Relaxed surfaces of Hg3Ti6N4 (P63/mmc)

Miller indices refer to the conventional cell with roughly a = 3.1 Å, c = 41.4 Å. A slab's termination, or an adsorbate's site, needn't be the most stable one. Unless it was free, the lattice is the bulk crystal's, which may come from another functional.

A (0001) slab (6 Hg, 8 N and 12 Ti atoms), relaxed in PBEsol:
26
Lattice="3.0714 0 0 -1.5357 2.6599 0 0 0 53.4524" pbc="T T F"
Hg 1.536 0.887 7.333
Ti 0 0 9.635
N 0 1.773 10.6
Ti 1.536 0.887 11.847
N 0 0 13.069
Ti 0 1.773 14.054
Hg 1.536 0.887 16.389
Ti 0 1.773 18.731
N 0 0 19.708
Ti 1.536 0.887 20.946
N 0 1.773 22.178
Ti 0 0 23.151
Hg 1.536 0.887 25.446
Hg 0 1.773 28.007
Ti 0 0 30.301
N 1.536 0.887 31.275
Ti 0 1.773 32.506
N 0 0 33.744
Ti 1.536 0.887 34.721
Hg 0 1.773 37.064
Ti 1.536 0.887 39.399
N 0 0 40.383
Ti 0 1.773 41.605
N 1.536 0.887 42.852
Ti 0 0 43.817
Hg 0 1.773 46.12
